Relaxed structures: amorphous Zr42Hf31La27 oxynitride with 40% N

A learned potential made each cell by melting and quenching, and DFT then relaxed it at 0 K.

A cell of the glass, with its volume free (Hf12La11N25O37Zr17), relaxed in r2SCAN+rVV10:
102
Lattice="11.4354 0 0 0 11.4354 0 0 0 11.4354" pbc="T T T"
Zr 10.802 1.47 0.047
O 8.881 2.209 0.049
Zr 5.148 4.241 0.006
O 7.319 4.528 0.098
O 5.375 9.795 0.333
O 9.852 5.128 0.531
Zr 3.295 9.742 0.58
O 6.627 7.326 0.811
O 9.347 7.828 0.84
Zr 0.002 7.613 0.878
O 7.975 10.417 0.944
La 6.401 0.952 1.339
Hf 0.261 4.568 1.541
O 11.216 0.371 1.609
Zr 8.551 3.758 1.661
La 2.996 6.315 1.656
N 1.492 8.815 1.845
O 4.985 5.135 1.918
Hf 6.607 9.247 1.987
N 3.158 11.136 2.183
O 4.897 2.412 2.317
O 1.875 4.063 2.641
N 0.07 6.469 2.636
N 4.661 8.193 2.603
N 7.739 2.29 2.682
O 10.306 3.71 2.793
Hf 1.127 10.824 2.827
O 7.738 5.21 2.855
Zr 6.091 6.566 2.88
N 6.098 10.664 3.308
Zr 3.445 1.546 3.413
O 7.457 8.046 3.552
O 1.478 1.232 3.75
Hf 1.199 7.847 3.846
Hf 4.015 9.833 3.817
La 6.047 3.572 4.096
La 9.672 1.821 4.177
La 9.624 5.961 4.333
N 2.517 6.327 4.306
O 10.992 11.193 4.445
N 1.987 9.749 4.501
Zr 1.819 4.205 4.642
N 4.182 0.403 4.921
N 5.753 6.138 4.882
N 3.516 3.138 4.966
O 7.201 1.627 5.22
O 11.173 7.908 5.172
Zr 6.244 11.317 5.303
O 0.215 5.361 5.637
Zr 3.981 6.857 5.605
Zr 6.847 8.043 5.64
N 4.784 8.835 5.62
Hf 1.069 0.67 5.748
N 0.59 2.644 5.833
N 9.099 3.982 5.834
La 9.903 9.718 5.957
O 8.733 7.318 6.074
N 7.474 9.941 6.384
O 9.474 1.354 6.48
O 5.796 3.365 6.595
Hf 4.089 2.025 6.694
Hf 7.811 2.715 6.88
Hf 10.905 3.931 6.885
Zr 0.42 7.083 7.115
O 2.509 0.666 7.195
O 11.353 11.166 7.241
O 5.377 0.425 7.27
O 3.9 5.724 7.268
La 3.566 9.926 7.332
O 6.679 6.984 7.528
N 2.028 8.058 7.821
Zr 5.774 5.239 7.897
N 10.48 8.344 7.983
N 0.558 5.311 8.326
Hf 8.692 7.35 8.256
Zr 10.037 1.037 8.374
O 3.486 2.964 8.352
O 7.405 4.109 8.415
N 7.964 1.459 8.602
La 6.918 10.711 8.655
O 10.321 3.096 8.756
O 5.103 9.194 8.961
La 0.669 9.897 9.161
La 2.702 6.029 9.401
N 9.239 5.882 9.486
O 9.394 10.852 9.547
O 0.273 0.863 9.778
N 5.332 5.809 9.881
N 7.792 8.315 9.923
Zr 7.553 2.864 10.003
Hf 10.952 4.799 10.009
La 2.574 2.011 10.086
Zr 5.556 7.915 10.418
O 2.672 10.795 10.465
N 5.726 2.382 10.755
Hf 9.103 9.495 11.038
O 3.207 4.234 11.111
O 11.108 9.305 11.084
O 3.568 7.763 11.158
N 0.88 6.04 11.32
Zr 8.305 6.377 11.25
N 0.366 3.186 11.383

A cell of the glass, with its volume free (Hf13La10N24O37Zr16), relaxed in r2SCAN+rVV10:
100
Lattice="11.3432 0 0 0 11.3432 0 0 0 11.3432" pbc="T T T"
La 0.745 0.838 0
Hf 3.805 3.777 0.235
O 8.972 5.535 0.227
N 6.517 8.121 0.338
N 3.047 5.714 0.355
N 5.497 10.959 0.358
O 2.594 10.973 0.539
O 7.684 3.038 0.648
Hf 4.697 6.913 0.638
O 5.052 2.152 0.705
O 5.762 5.181 0.92
La 10.13 3.392 1.054
N 11.003 10.282 1.267
O 7.969 11.171 1.449
Zr 1.38 9.133 1.51
Hf 6.522 9.724 1.628
Zr 4.119 0.543 1.847
N 3.528 7.979 1.953
O 11.262 4.989 2.138
O 3.285 3.875 2.171
O 2.199 1.621 2.488
O 10.629 1.365 2.638
La 1.955 5.817 2.631
La 9.515 6.463 2.699
Hf 9.591 10.749 2.703
N 0.465 7.801 2.798
La 6.529 3.799 2.862
O 8.244 9.078 2.994
O 2.227 10.349 3.046
N 5.17 10.41 3.006
O 9.051 3.884 3.06
N 4.985 1.789 3.373
O 7.269 6.259 3.726
Zr 3.835 8.991 3.668
Hf 1.023 0.571 3.754
Hf 3.433 2.848 3.884
O 4.755 4.585 4.187
O 10.988 10.265 4.221
O 8.805 0.424 4.35
Zr 9.325 2.5 4.525
La 6.406 0.399 4.651
O 7.365 2.508 4.656
Hf 7.378 8.103 4.759
N 5.338 8.099 4.866
Zr 0.434 8.192 4.851
O 2.47 1.248 5.014
O 9.804 7.245 5.032
O 2.396 8.811 5.212
N 1.005 6.203 5.264
N 11.109 1.439 5.475
Zr 5.588 5.874 5.486
O 2.765 3.718 5.705
Zr 9.949 10.939 6.006
O 9.144 3.98 6.052
N 8.052 9.733 6.105
Zr 10.606 5.385 6.186
Hf 1.423 2.328 6.431
N 7.402 6.82 6.442
O 5.626 0.429 6.821
Zr 2.259 5.497 6.777
N 4.134 6.39 6.823
N 10.879 9.252 6.898
La 3.854 8.71 7.012
N 5.954 4.339 7.108
N 0.581 4.091 7.24
Zr 9.028 8.152 7.314
Hf 7.82 5.078 7.52
O 9.019 0.624 7.561
N 9.739 6.166 7.826
Zr 7.108 10.795 7.918
La 4.899 2.289 8.018
O 2.318 1.976 8.143
O 1.726 7.351 8.088
O 2.469 10.038 8.394
Zr 4.863 5.562 8.615
Hf 0.712 9.129 8.641
O 5.522 9.601 8.585
N 2.92 4.861 8.842
N 8.112 9.151 8.904
Zr 9.07 1.904 9.122
Zr 1.242 3.607 9.247
O 8.493 3.873 9.233
N 6.913 1.175 9.271
N 7.02 6.102 9.268
Hf 6.497 8.046 9.668
O 11.293 10.707 9.68
N 4.405 7.34 9.848
O 10.575 7.996 9.779
O 10.932 2.477 9.888
Hf 10.051 6.098 9.858
O 5.313 3.877 9.962
Hf 2.149 6.526 10.046
N 0.451 5.301 10.234
La 3.785 9.865 10.298
O 9.084 0.95 10.85
Zr 7.156 4.675 10.806
O 1.739 8.454 10.808
La 9.462 9.88 10.759
O 2.258 2.723 10.9
Zr 6.851 1.16 11.339

A cell of the glass, with its volume free (Hf12La11N25O37Zr17), relaxed in r2SCAN+rVV10:
102
Lattice="11.4128 0 0 0 11.4128 0 0 0 11.4128" pbc="T T T"
O 9.312 4.664 0.009
O 4.266 2.688 0.127
Zr 9.722 9.331 0.22
O 5.788 0.455 0.257
N 5.69 5.514 0.325
O 11.322 10.648 0.338
O 10.524 2.261 0.435
N 7.404 2.641 0.563
La 1.808 8.076 0.56
Hf 7.713 5.864 0.686
O 0.486 5.931 0.79
Zr 5.078 7.582 1.086
N 8.373 10.447 1.444
Hf 9.359 3.253 1.6
Zr 5.117 3.906 1.598
La 3.73 0.276 1.776
Zr 7.102 1.011 1.811
O 5.289 9.501 1.794
O 3.114 4.321 1.894
N 7.025 7.372 1.897
O 10.938 8.616 1.855
Zr 0.531 10.628 2.286
O 1.518 1.012 2.446
O 3.569 7.285 2.486
O 2.197 9.61 2.514
N 8.281 5.095 2.612
La 10.541 6.413 2.694
Zr 7.236 9.26 2.653
N 5.467 2.109 2.929
O 8.572 1.955 3.029
O 10.728 3.904 2.996
Hf 3.208 5.567 3.544
N 5.299 4.937 3.557
Zr 6.879 6.288 3.742
O 6.815 11.024 3.708
O 1.189 5.931 3.772
O 4.043 10.878 3.921
La 1.117 2.728 3.971
O 8.472 8.189 4.148
Zr 3.633 8.897 4.082
O 11.129 10.728 4.09
O 5.665 7.955 4.302
La 9.047 0.195 4.595
Hf 5.148 3.134 4.647
O 3.222 3.779 4.836
La 9.043 3.848 4.795
O 10.513 2.142 5.084
O 3.187 6.737 5.231
Hf 5.522 11.167 5.28
O 10.35 6.013 5.377
Zr 0.935 7.231 5.431
N 2.007 9.042 5.404
N 7.348 6.144 5.876
Hf 8.973 7.552 6.021
Zr 0.572 10.523 5.991
O 4.779 1.511 6.087
O 6.657 3.426 6.096
O 10.762 8.564 6.113
N 4.67 9.494 6.091
N 7.291 0.21 6.357
N 1.531 0.906 6.415
Hf 5.905 7.856 6.446
O 0.84 3.778 6.654
N 10.188 11.383 6.747
Hf 11.264 1.916 7.018
La 2.967 5.113 7.119
N 9.373 3.74 7.347
N 7.635 8.72 7.285
Zr 3.049 8.842 7.333
N 1.132 6.718 7.351
Hf 6.599 1.766 7.504
Zr 10.942 5.143 7.536
Zr 7.625 4.856 7.609
Zr 3.337 1 7.783
N 4.47 7.27 7.786
O 0.977 9.683 7.906
Zr 8.616 10.768 7.867
N 9.558 6.673 8.159
Hf 11.052 8.292 8.413
N 3.28 10.541 8.448
N 5.188 1.158 8.816
O 7.938 0.931 8.939
O 11.035 1.494 8.945
O 6.918 3.357 8.905
O 6.932 6.088 9.057
O 2.333 1.853 9.283
N 3.548 4.837 9.325
Hf 8.015 7.864 9.325
N 9.479 9.484 9.395
O 0.01 4.607 9.458
Zr 4.847 6.343 9.713
La 1.089 11.229 9.818
La 9.38 2.676 9.87
N 0.287 7.875 10.228
La 4.876 10.151 10.175
O 6.418 8.371 10.421
Zr 5.882 2.17 10.466
La 2.176 3.723 10.748
Hf 10.697 6.12 10.659
N 3.854 7.73 10.875
N 9.006 7.3 11.206
O 2.853 10.611 11.346

A cell of the glass, with its volume free (Hf12La11N25O37Zr17), relaxed in r2SCAN+rVV10:
102
Lattice="11.358 0 0 0 11.358 0 0 0 11.358" pbc="T T T"
N 4.927 4.487 0.092
O 7.629 5.58 0.084
O 10.081 3.128 0.385
La 3.743 0.664 0.664
Zr 0.465 4.304 0.746
Hf 5.841 6.285 0.872
N 3.951 9.663 0.896
O 1.394 11.271 0.856
O 9.444 8.911 1.029
La 7.598 3.179 1.126
O 2.395 5.236 1.064
N 1.059 8.277 1.094
Hf 10.788 1.308 1.313
N 6.463 8.292 1.486
Zr 10.475 7.321 1.566
N 1.108 2.595 1.754
O 8.819 1.323 2.131
O 5.341 2.002 2.14
La 8.068 10.313 2.175
O 6.401 4.941 2.412
O 0.012 5.554 2.361
Hf 1.135 9.851 2.365
La 4.198 4.021 2.485
O 4.421 6.771 2.469
Hf 4.781 8.906 2.62
O 5.755 10.731 2.726
O 10.912 11.188 2.78
O 8.975 6.623 2.856
La 2.037 6.661 3.166
O 11.352 8.51 3.503
O 2.786 9.15 3.462
Zr 1.31 2.843 3.835
O 10.523 3.244 3.82
Hf 5.181 0.889 3.955
Zr 9.903 5.19 3.985
N 3.226 1.769 4.125
La 6.785 6.6 4.095
N 2.265 4.58 4.342
La 9.678 1.193 4.515
O 5.455 8.562 4.59
O 5.993 2.32 5.06
N 11.14 6.253 5.129
O 7.329 0.091 5.156
O 0.65 1.358 5.196
O 4.22 10.908 5.231
O 5.471 5.105 5.368
N 8.433 5.355 5.462
Hf 2.369 0.418 5.624
Zr 11.13 8.703 5.553
Zr 3.677 8.877 5.636
O 2.76 7.042 5.695
O 10.176 10.569 5.814
La 4.048 3.47 6.092
O 9.167 8.179 6.07
N 1.677 9.816 6.108
Hf 1.346 5.653 6.244
Hf 7.082 1.56 6.607
La 7.322 9.487 6.699
O 6.492 7.241 6.838
N 9.076 1.924 6.886
O 1.873 3.765 6.887
Zr 6.848 5.14 6.921
Zr 9.72 6.338 6.914
O 3.041 1.222 7.305
N 0.382 7.473 7.288
O 6.164 3.239 7.517
Zr 10.247 0.192 7.567
O 11.183 5.007 7.748
N 4.115 9.149 7.652
O 5.977 0.369 7.828
Hf 1.646 8.915 8.069
N 8.549 5.078 8.252
N 8.519 10.934 8.468
Zr 5.226 7.518 8.641
Zr 3.998 11.127 8.607
O 0.169 1.574 8.707
Zr 1.934 2.941 8.736
N 0.015 10.107 8.718
N 6.053 5.646 8.913
La 9.617 3.173 8.999
N 3.722 3.882 8.987
O 9.682 7.347 8.966
Zr 0.234 6.278 9.344
N 2.098 7.117 9.483
N 6.883 8.368 9.469
Hf 5.664 3.772 9.588
Hf 7.039 0.463 9.708
Zr 7.949 6.415 9.679
N 2.504 10.028 9.721
O 2.638 1.306 9.93
Zr 0.938 0.068 10.073
N 1.151 4.381 10.078
La 9.444 9.458 10.099
N 7.265 2.421 10.196
N 5.153 11.184 10.281
Zr 3.177 5.338 10.494
N 4.541 7.348 10.749
O 10.438 0.274 11.016
Zr 2.66 8.499 11.087
Hf 5.802 9.265 11.14
O 10.626 6.188 11.214
O 7.518 10.596 11.294

A cell of the glass, with its volume free (Hf12La11N25O37Zr17), relaxed in r2SCAN+rVV10:
102
Lattice="11.4651 0 0 0 11.4651 0 0 0 11.4651" pbc="T T T"
Hf 3.411 0.469 0.032
O 1.756 1.629 0.198
O 5.111 6.174 0.343
N 5.539 10.966 0.405
O 10.736 7.341 0.567
Hf 5.958 1.84 0.743
Zr 7.686 10.807 0.746
O 2.261 10.36 0.856
O 9.766 10.447 0.999
O 8.118 7.884 1.146
O 6.827 3.659 1.168
O 2.22 7.34 1.25
La 0.535 5.571 1.448
Zr 7.266 6.096 1.493
La 0.018 0.555 1.687
Zr 9.985 8.639 1.838
O 4.276 8.765 1.817
N 4.213 1.198 1.862
N 3.131 4.634 1.934
O 7.487 1.106 1.97
Hf 3.923 6.518 2.13
O 10.504 2.607 2.336
Hf 2.144 9.027 2.471
O 7.068 9.948 2.54
Zr 5.009 10.493 2.508
O 8.532 5.325 2.821
O 5.797 6.542 2.909
N 0.211 9.359 2.907
Zr 3.521 2.912 2.992
La 7.736 2.941 3.342
O 1.667 2.094 3.453
O 2.96 10.438 3.73
O 9.304 8.454 3.781
N 5.37 2.706 3.928
N 0.191 5.133 3.946
Hf 11.433 3.135 3.982
N 2.939 7.52 3.968
O 11.071 0.257 4.352
Zr 7.573 9.644 4.512
N 5.446 9.831 4.614
O 7.558 0.374 4.832
La 9.337 6.289 4.885
Zr 5.695 6.865 4.924
Hf 11.006 9.38 4.89
O 9.687 2.739 5.006
N 3.216 4.551 5.148
Zr 1.64 6.153 5.054
La 1.808 0.548 5.328
Hf 3.702 9.194 5.359
Zr 9.408 0.653 5.511
N 6.616 5.19 5.495
Hf 5.103 3.731 5.58
N 7.278 7.914 5.65
N 11.401 7.529 5.684
O 9.293 10.094 5.762
O 0.767 2.749 6.083
La 5.618 0.489 6.301
N 4.529 7.59 6.528
O 0.731 10.081 6.465
N 3.404 10.814 6.582
O 6.587 2.936 6.802
O 9.38 4.776 6.781
N 3.98 2.351 6.922
Zr 2.469 3.689 6.976
Zr 10.445 3.078 7.123
N 1.62 5.759 7.259
N 9.634 1.294 7.393
Zr 7.489 4.745 7.379
Zr 6.269 8.146 7.6
Hf 0.295 8.032 7.713
O 6.132 10.069 7.825
Zr 3.357 6.602 8.164
Hf 2.295 10.56 8.257
O 6.298 1.006 8.438
N 7.398 6.608 8.48
N 2.132 8.571 8.504
N 4.509 4.829 8.594
Zr 5.344 2.787 8.703
O 10.456 9.186 8.708
O 1.767 3.379 8.895
O 10.835 6.627 8.894
O 0.966 0.508 8.979
O 10.557 3.5 9.077
La 9.722 11.242 9.233
N 7.036 3.9 9.299
Hf 0.718 5.234 9.334
O 4.992 7.601 9.301
Zr 6.084 10.991 9.72
O 3.724 10.71 9.751
Zr 6.096 5.773 9.879
N 2.38 6.197 10.017
La 9.074 7.671 10.124
Hf 0.564 2.232 10.159
N 7.811 9.959 10.226
N 4.581 2.077 10.58
La 8.712 3.292 10.844
La 3.318 8.395 10.819
O 7.446 1.122 10.867
O 10.418 1.368 10.978
La 3.217 4.176 11.016
N 0.587 4.171 11.149
O 7.92 5.682 11.085

A cell of the glass, with its volume free (Hf13La10N24O37Zr16), relaxed in r2SCAN+rVV10:
100
Lattice="11.1307 0 0 0 11.1307 0 0 0 11.1307" pbc="T T T"
O 2.439 3.189 0.215
Zr 7.842 10.811 0.294
O 0.353 1.168 0.413
N 5.311 3.112 0.434
Zr 1.629 10.412 0.368
Zr 10.389 8.024 0.737
N 8.336 1.705 0.792
Hf 5.193 9.354 0.771
La 0.848 4.659 1.034
O 5.804 0.195 1.11
O 5.46 7.312 1.106
Hf 7.11 3.387 1.35
N 8.283 5.169 1.297
N 9.685 10.332 1.253
O 2.734 0.524 1.758
Zr 10.013 1.429 1.893
O 0.643 6.782 1.927
La 2.937 7.446 1.948
Zr 7.416 7.217 1.998
La 3.827 2.767 2.213
N 1.289 9.315 2.164
N 7.15 9.388 2.274
N 9.427 7.73 2.631
O 10.761 3.331 2.699
O 5.683 4.233 2.781
N 4.257 9.55 3.037
Hf 9.059 9.746 3.068
Hf 5.873 10.787 3.234
O 8.146 3.27 3.318
N 2.206 4.484 3.345
Hf 9.087 5.067 3.265
Hf 2.297 10.583 3.376
N 9.077 0.639 3.671
O 5.241 1.501 3.671
Zr 0.119 7.56 3.742
N 7.538 6.16 3.883
O 0.971 1.048 3.967
Zr 0.898 3.116 4.362
Hf 5.936 4.99 4.631
O 10.402 5.918 4.617
N 2.012 7.611 4.722
N 10.707 9.389 4.696
N 4.622 6.68 4.938
Hf 2.732 5.595 5.037
Hf 8.431 2.173 5.053
Zr 4.362 8.824 5.153
O 5.96 10.344 5.197
Zr 10.585 0.254 5.346
N 10.295 2.75 5.531
N 2.87 10.263 5.556
O 6.82 3.222 5.745
N 4.221 4.163 5.744
La 4.903 1.747 5.886
O 1.302 4.32 6.067
Hf 1.265 8.937 6.216
O 8.715 0.522 6.302
O 2.537 2.024 6.292
O 6.724 5.603 6.615
La 8.982 6.884 6.643
N 0.533 10.806 6.958
O 5.115 8.469 7.065
Zr 4.891 6.336 7.211
O 2.847 5.997 7.283
Hf 10.785 3.654 7.425
O 11.013 8.008 7.403
Zr 2.401 0.358 7.488
Hf 3.012 3.822 7.498
La 6.958 10.577 7.533
O 8.796 3.267 7.909
O 6.231 1.913 8.04
Zr 6.829 3.939 7.964
O 10.254 5.486 7.985
N 8.23 8.665 8.032
O 2.374 8.783 8.027
O 4.353 10.921 8.082
N 4.829 4.456 8.487
O 10.847 1.929 8.624
O 3.073 2.127 8.747
O 1.317 4.052 8.729
La 10.321 10.047 8.742
La 1.131 6.681 8.94
O 7.574 5.896 8.99
Zr 4.12 9.078 8.993
O 5.077 7.196 9.202
O 1.739 0.195 9.545
Hf 7.163 7.86 9.518
N 8.443 0.225 9.555
Zr 9.028 2.191 9.754
La 5.016 1.467 9.997
Zr 1.3 2.226 9.973
N 6.107 9.642 10.079
O 7.563 3.641 10.172
Zr 8.946 5.359 10.444
O 0.412 8.968 10.459
O 10.319 3.613 10.653
La 4.635 5.264 10.698
O 10.757 6.277 10.728
N 3.378 9.287 11.015
O 2.58 6.145 11.119
N 8.431 7.62 11.101
